Relaxed structures from a DFT study of RhH(PF3)3 adsorbed on Rh(111) precovered with 5.1 P per nm²

They can include metastable forms and reference structures, such as a clean host or a free molecule. Learned potentials proposed many of the starting structures, and made any amorphous part.

A slab (F9HP11Rh101), relaxed in rev-vdW-DF2 with the first 50 atoms held:
122
Lattice="13.4753 0 0 -6.7377 11.67 0 0 0 25" pbc="T T F"
Rh 0 1.556 6
Rh 2.695 1.556 6
Rh 5.39 1.556 6
Rh 8.085 1.556 6
Rh 10.78 1.556 6
Rh -1.347 3.89 6
Rh 1.348 3.89 6
Rh 4.043 3.89 6
Rh 6.738 3.89 6
Rh 9.433 3.89 6
Rh -2.695 6.224 6
Rh 0 6.224 6
Rh 2.695 6.224 6
Rh 5.39 6.224 6
Rh 8.085 6.224 6
Rh -4.043 8.558 6
Rh -1.347 8.558 6
Rh 1.348 8.558 6
Rh 4.043 8.558 6
Rh 6.738 8.558 6
Rh -5.39 10.892 6
Rh -2.695 10.892 6
Rh 0 10.892 6
Rh 2.695 10.892 6
Rh 5.39 10.892 6
Rh 1.348 0.778 8.2
Rh 4.043 0.778 8.2
Rh 6.738 0.778 8.2
Rh 9.433 0.778 8.2
Rh 12.128 0.778 8.2
Rh 0 3.112 8.2
Rh 2.695 3.112 8.2
Rh 5.39 3.112 8.2
Rh 8.085 3.112 8.2
Rh 10.78 3.112 8.2
Rh -1.347 5.446 8.2
Rh 1.348 5.446 8.2
Rh 4.043 5.446 8.2
Rh 6.738 5.446 8.2
Rh 9.433 5.446 8.2
Rh -2.695 7.78 8.2
Rh 0 7.78 8.2
Rh 2.695 7.78 8.2
Rh 5.39 7.78 8.2
Rh 8.085 7.78 8.2
Rh -4.043 10.114 8.2
Rh -1.347 10.114 8.2
Rh 1.348 10.114 8.2
Rh 4.043 10.114 8.2
Rh 6.738 10.114 8.2
Rh 4.029 7.016 10.349
Rh -4.06 11.664 10.342
Rh -0.001 0.005 10.386
Rh 5.393 0 10.379
Rh 8.09 0.014 10.357
Rh 10.777 0.004 10.355
Rh -1.343 2.331 10.384
Rh 1.346 2.341 10.356
Rh 6.737 2.329 10.36
Rh 9.433 2.332 10.369
Rh 4.043 2.359 10.375
Rh 0.002 4.67 10.39
Rh 2.689 4.672 10.375
Rh 5.382 4.663 10.404
Rh 8.082 4.67 10.388
Rh 10.778 4.667 10.354
Rh -4.044 7.004 10.352
Rh -1.347 6.991 10.355
Rh 1.344 7.003 10.358
Rh 6.744 6.996 10.375
Rh -5.39 9.336 10.355
Rh -2.698 9.342 10.38
Rh -0.014 9.332 10.373
Rh 2.707 9.332 10.36
Rh 5.385 9.341 10.362
Rh 2.771 1.499 12.54
Rh 4.056 8.542 12.516
Rh -0.042 1.538 12.604
Rh 8.115 1.535 12.589
Rh 5.36 1.558 12.612
Rh 10.77 1.587 12.611
Rh -1.323 3.875 12.614
Rh 1.33 3.944 12.638
Rh 4.003 3.887 12.643
Rh 9.423 3.865 12.603
Rh -0.043 6.225 12.594
Rh 2.732 6.205 12.622
Rh 5.362 6.236 12.618
Rh 8.092 6.22 12.599
Rh -2.707 6.29 12.598
Rh -4.033 8.524 12.609
Rh -1.367 8.552 12.626
Rh 1.364 8.616 12.588
Rh 6.68 8.559 12.621
Rh -5.384 10.916 12.597
Rh -2.693 10.905 12.622
Rh 0.012 10.879 12.625
Rh 2.642 10.863 12.604
Rh 5.407 10.867 12.605
Rh 6.737 3.904 12.733
P 1.438 2.254 14.145
P 6.76 2.168 14.248
P -2.699 4.694 14.192
P 1.316 7.061 14.18
P 8.074 9.333 14.205
P 4.027 11.655 14.196
P 6.747 5.607 14.277
P -1.356 10.112 14.258
H 3.955 3.869 14.383
Rh 2.532 3.951 15.451
F 4.112 7.099 15.74
F 3.713 0.912 16.196
P 3.484 5.812 16.399
F -0.505 3.087 16.526
F -0.313 5.47 16.51
P 0.606 4.198 16.616
P 3.582 2.401 16.693
F 5.073 2.625 17.148
F 4.695 5.482 17.359
F 2.563 6.541 17.458
F 2.96 2.101 18.112
F 0.79 4.202 18.18

A slab (F9HP11Rh101), relaxed in rev-vdW-DF2 with the first 50 atoms held:
122
Lattice="13.4753 0 0 -6.7377 11.67 0 0 0 25" pbc="T T F"
Rh 0 1.556 6
Rh 2.695 1.556 6
Rh 5.39 1.556 6
Rh 8.085 1.556 6
Rh 10.78 1.556 6
Rh -1.347 3.89 6
Rh 1.348 3.89 6
Rh 4.043 3.89 6
Rh 6.738 3.89 6
Rh 9.433 3.89 6
Rh -2.695 6.224 6
Rh 0 6.224 6
Rh 2.695 6.224 6
Rh 5.39 6.224 6
Rh 8.085 6.224 6
Rh -4.043 8.558 6
Rh -1.347 8.558 6
Rh 1.348 8.558 6
Rh 4.043 8.558 6
Rh 6.738 8.558 6
Rh -5.39 10.892 6
Rh -2.695 10.892 6
Rh 0 10.892 6
Rh 2.695 10.892 6
Rh 5.39 10.892 6
Rh 1.348 0.778 8.2
Rh 4.043 0.778 8.2
Rh 6.738 0.778 8.2
Rh 9.433 0.778 8.2
Rh 12.128 0.778 8.2
Rh 0 3.112 8.2
Rh 2.695 3.112 8.2
Rh 5.39 3.112 8.2
Rh 8.085 3.112 8.2
Rh 10.78 3.112 8.2
Rh -1.347 5.446 8.2
Rh 1.348 5.446 8.2
Rh 4.043 5.446 8.2
Rh 6.738 5.446 8.2
Rh 9.433 5.446 8.2
Rh -2.695 7.78 8.2
Rh 0 7.78 8.2
Rh 2.695 7.78 8.2
Rh 5.39 7.78 8.2
Rh 8.085 7.78 8.2
Rh -4.043 10.114 8.2
Rh -1.347 10.114 8.2
Rh 1.348 10.114 8.2
Rh 4.043 10.114 8.2
Rh 6.738 10.114 8.2
Rh 0 0 10.378
Rh 2.68 0 10.354
Rh 5.393 -0.001 10.378
Rh 8.09 0.014 10.355
Rh 10.778 0.004 10.353
Rh 1.342 2.342 10.375
Rh 6.737 2.328 10.36
Rh 9.434 2.333 10.367
Rh 12.122 2.341 10.361
Rh 4.042 2.359 10.364
Rh 0.008 4.665 10.396
Rh 2.691 4.658 10.38
Rh 5.392 4.664 10.39
Rh 8.083 4.671 10.385
Rh 10.778 4.668 10.353
Rh -4.042 7.005 10.351
Rh -1.347 6.991 10.353
Rh 1.35 6.996 10.358
Rh 4.031 7.016 10.351
Rh 6.746 6.997 10.37
Rh -5.389 9.339 10.356
Rh -2.699 9.343 10.379
Rh -0.008 9.332 10.38
Rh 2.699 9.33 10.368
Rh 5.387 9.34 10.358
Rh 4.063 8.549 12.512
Rh -0.057 1.53 12.575
Rh 2.747 1.516 12.582
Rh 8.116 1.53 12.582
Rh 5.349 1.56 12.61
Rh 10.772 1.582 12.609
Rh -1.324 3.864 12.61
Rh 4.017 3.87 12.572
Rh 9.419 3.861 12.598
Rh -0.061 6.204 12.559
Rh 2.742 6.207 12.621
Rh 5.388 6.244 12.625
Rh 8.096 6.221 12.589
Rh -2.711 6.287 12.6
Rh -4.03 8.525 12.611
Rh -1.368 8.553 12.624
Rh 1.371 8.604 12.607
Rh 6.683 8.564 12.616
Rh -5.388 10.924 12.608
Rh -2.697 10.91 12.623
Rh 0.01 10.88 12.623
Rh 2.642 10.862 12.607
Rh 5.405 10.866 12.605
Rh 6.74 3.902 12.746
Rh 1.333 3.912 12.779
H 3.714 5.289 13.864
P 1.322 2.124 14.209
P 6.764 2.151 14.242
P -2.704 4.682 14.188
P 1.246 6.991 14.172
P 8.075 9.331 14.205
P 4.025 11.649 14.198
P 6.779 5.617 14.283
P -1.361 10.118 14.257
Rh 2.45 5.165 15.303
F 4.224 7.965 15.78
F 3.884 2.002 15.914
P 3.704 3.525 16.274
F 5.221 3.869 16.538
F -0.601 5.879 16.502
P 3.421 6.804 16.48
F -0.237 3.519 16.63
P 0.596 4.857 16.582
F 2.446 7.697 17.34
F 4.457 6.456 17.615
F 3.273 3.308 17.781
F 0.874 4.983 18.13

A slab (F9HP11Rh101), relaxed in rev-vdW-DF2 with the first 50 atoms held:
122
Lattice="13.4753 0 0 -6.7377 11.67 0 0 0 25" pbc="T T F"
Rh 0 1.556 6
Rh 2.695 1.556 6
Rh 5.39 1.556 6
Rh 8.085 1.556 6
Rh 10.78 1.556 6
Rh -1.347 3.89 6
Rh 1.348 3.89 6
Rh 4.043 3.89 6
Rh 6.738 3.89 6
Rh 9.433 3.89 6
Rh -2.695 6.224 6
Rh 0 6.224 6
Rh 2.695 6.224 6
Rh 5.39 6.224 6
Rh 8.085 6.224 6
Rh -4.043 8.558 6
Rh -1.347 8.558 6
Rh 1.348 8.558 6
Rh 4.043 8.558 6
Rh 6.738 8.558 6
Rh -5.39 10.892 6
Rh -2.695 10.892 6
Rh 0 10.892 6
Rh 2.695 10.892 6
Rh 5.39 10.892 6
Rh 1.348 0.778 8.2
Rh 4.043 0.778 8.2
Rh 6.738 0.778 8.2
Rh 9.433 0.778 8.2
Rh 12.128 0.778 8.2
Rh 0 3.112 8.2
Rh 2.695 3.112 8.2
Rh 5.39 3.112 8.2
Rh 8.085 3.112 8.2
Rh 10.78 3.112 8.2
Rh -1.347 5.446 8.2
Rh 1.348 5.446 8.2
Rh 4.043 5.446 8.2
Rh 6.738 5.446 8.2
Rh 9.433 5.446 8.2
Rh -2.695 7.78 8.2
Rh 0 7.78 8.2
Rh 2.695 7.78 8.2
Rh 5.39 7.78 8.2
Rh 8.085 7.78 8.2
Rh -4.043 10.114 8.2
Rh -1.347 10.114 8.2
Rh 1.348 10.114 8.2
Rh 4.043 10.114 8.2
Rh 6.738 10.114 8.2
Rh -0.001 0.003 10.371
Rh 2.68 0.004 10.358
Rh 8.094 0.018 10.363
Rh 10.782 0.003 10.356
Rh -1.349 2.336 10.373
Rh 1.344 2.336 10.352
Rh 6.734 2.341 10.355
Rh 9.428 2.328 10.387
Rh 4.039 2.359 10.379
Rh -0.003 4.667 10.381
Rh 2.701 4.659 10.394
Rh 5.391 4.669 10.372
Rh 8.078 4.666 10.389
Rh 10.778 4.668 10.356
Rh -1.342 6.989 10.356
Rh 1.344 6.998 10.358
Rh 4.039 7.018 10.361
Rh 6.742 7.002 10.365
Rh 9.421 7 10.361
Rh -5.388 9.334 10.363
Rh -2.696 9.342 10.377
Rh -0.008 9.331 10.374
Rh 2.708 9.332 10.363
Rh 5.389 9.331 10.377
Rh -1.342 11.661 10.367
Rh 5.325 1.531 12.548
Rh 4.038 8.561 12.516
Rh -0.043 1.543 12.599
Rh 2.73 1.527 12.595
Rh 8.121 1.529 12.599
Rh 10.78 1.593 12.614
Rh -1.32 3.875 12.613
Rh 1.338 3.928 12.609
Rh 6.739 3.94 12.637
Rh 9.407 3.878 12.615
Rh -0.038 6.218 12.598
Rh 2.729 6.197 12.618
Rh 5.335 6.209 12.598
Rh 8.117 6.208 12.592
Rh -2.697 6.295 12.603
Rh -4.017 8.539 12.613
Rh -1.362 8.551 12.621
Rh 1.365 8.599 12.611
Rh -5.392 10.936 12.587
Rh -2.701 10.91 12.632
Rh 0.01 10.875 12.623
Rh 2.639 10.858 12.605
Rh 5.408 10.879 12.604
Rh 4.044 3.899 12.666
Rh 6.713 8.591 12.712
P 6.674 2.265 14.148
P 1.337 2.322 14.187
P -2.688 4.699 14.196
P 6.721 6.851 14.228
P 1.339 7.01 14.193
P 4.019 11.657 14.196
P -5.243 9.457 14.251
P -1.347 10.102 14.258
H 4.094 3.736 14.384
Rh 5.488 3.801 15.521
F 3.735 0.954 16.113
F 4.13 6.956 16.059
P 4.232 5.438 16.47
F 8.568 3.155 16.596
F 2.694 5.126 16.589
P 4.629 2.103 16.712
P 7.369 4.166 16.725
F 8.192 5.508 16.733
F 5.691 1.19 17.443
F 3.737 2.454 17.967
F 4.542 5.664 18.001
F 7.147 4.054 18.283

A slab (F9HP11Rh101), relaxed in rev-vdW-DF2 with the first 50 atoms held:
122
Lattice="13.4753 0 0 -6.7377 11.67 0 0 0 25" pbc="T T F"
Rh 0 1.556 6
Rh 2.695 1.556 6
Rh 5.39 1.556 6
Rh 8.085 1.556 6
Rh 10.78 1.556 6
Rh -1.347 3.89 6
Rh 1.348 3.89 6
Rh 4.043 3.89 6
Rh 6.738 3.89 6
Rh 9.433 3.89 6
Rh -2.695 6.224 6
Rh 0 6.224 6
Rh 2.695 6.224 6
Rh 5.39 6.224 6
Rh 8.085 6.224 6
Rh -4.043 8.558 6
Rh -1.347 8.558 6
Rh 1.348 8.558 6
Rh 4.043 8.558 6
Rh 6.738 8.558 6
Rh -5.39 10.892 6
Rh -2.695 10.892 6
Rh 0 10.892 6
Rh 2.695 10.892 6
Rh 5.39 10.892 6
Rh 1.348 0.778 8.2
Rh 4.043 0.778 8.2
Rh 6.738 0.778 8.2
Rh 9.433 0.778 8.2
Rh 12.128 0.778 8.2
Rh 0 3.112 8.2
Rh 2.695 3.112 8.2
Rh 5.39 3.112 8.2
Rh 8.085 3.112 8.2
Rh 10.78 3.112 8.2
Rh -1.347 5.446 8.2
Rh 1.348 5.446 8.2
Rh 4.043 5.446 8.2
Rh 6.738 5.446 8.2
Rh 9.433 5.446 8.2
Rh -2.695 7.78 8.2
Rh 0 7.78 8.2
Rh 2.695 7.78 8.2
Rh 5.39 7.78 8.2
Rh 8.085 7.78 8.2
Rh -4.043 10.114 8.2
Rh -1.347 10.114 8.2
Rh 1.348 10.114 8.2
Rh 4.043 10.114 8.2
Rh 6.738 10.114 8.2
Rh 4.027 7.015 10.348
Rh 0.004 0 10.379
Rh 2.682 0.003 10.356
Rh 8.092 0.019 10.362
Rh 10.781 0.004 10.356
Rh -1.347 2.335 10.372
Rh 1.347 2.335 10.355
Rh 6.735 2.331 10.355
Rh 9.432 2.33 10.375
Rh 4.045 2.356 10.385
Rh -2.695 4.668 10.355
Rh 0 4.668 10.38
Rh 2.704 4.658 10.392
Rh 5.387 4.671 10.379
Rh 8.078 4.668 10.396
Rh -1.342 6.989 10.357
Rh 1.343 7 10.358
Rh 6.746 7.001 10.368
Rh 9.428 7 10.359
Rh -5.387 9.337 10.356
Rh -2.697 9.344 10.379
Rh -0.009 9.331 10.373
Rh 2.705 9.331 10.363
Rh 5.386 9.342 10.363
Rh -1.343 11.663 10.374
Rh 4.055 8.546 12.516
Rh -0.04 1.536 12.597
Rh 2.737 1.52 12.6
Rh 5.344 1.542 12.583
Rh 8.121 1.534 12.591
Rh 10.781 1.586 12.612
Rh -1.312 3.872 12.609
Rh 1.343 3.93 12.607
Rh 9.436 3.867 12.608
Rh -0.03 6.218 12.599
Rh 2.742 6.194 12.612
Rh 8.109 6.219 12.602
Rh -2.694 6.29 12.602
Rh 5.356 6.253 12.585
Rh -4.025 8.524 12.61
Rh -1.362 8.55 12.618
Rh 1.368 8.601 12.608
Rh 6.686 8.562 12.615
Rh -5.385 10.921 12.601
Rh -2.699 10.908 12.627
Rh 0.015 10.872 12.624
Rh 2.643 10.857 12.604
Rh 5.413 10.869 12.607
Rh 4.032 3.889 12.667
Rh 6.737 3.909 12.703
P 6.714 2.178 14.225
P 1.331 2.326 14.18
P -2.671 4.695 14.196
P 1.357 7.011 14.187
P 8.081 9.336 14.202
P 4.027 11.651 14.195
P 6.686 5.632 14.268
P -1.355 10.1 14.255
H 4.122 3.803 14.375
Rh 5.46 3.823 15.645
F 3.586 0.938 15.996
F 4.133 6.909 16.182
F 8.671 3.615 16.633
F 2.575 5.134 16.628
P 4.125 5.394 16.597
P 4.518 2.012 16.663
P 7.219 4.058 17.041
F 5.55 1.023 17.328
F 7.544 5.504 17.569
F 3.64 2.324 17.937
F 4.351 5.588 18.147
F 7.134 3.327 18.434
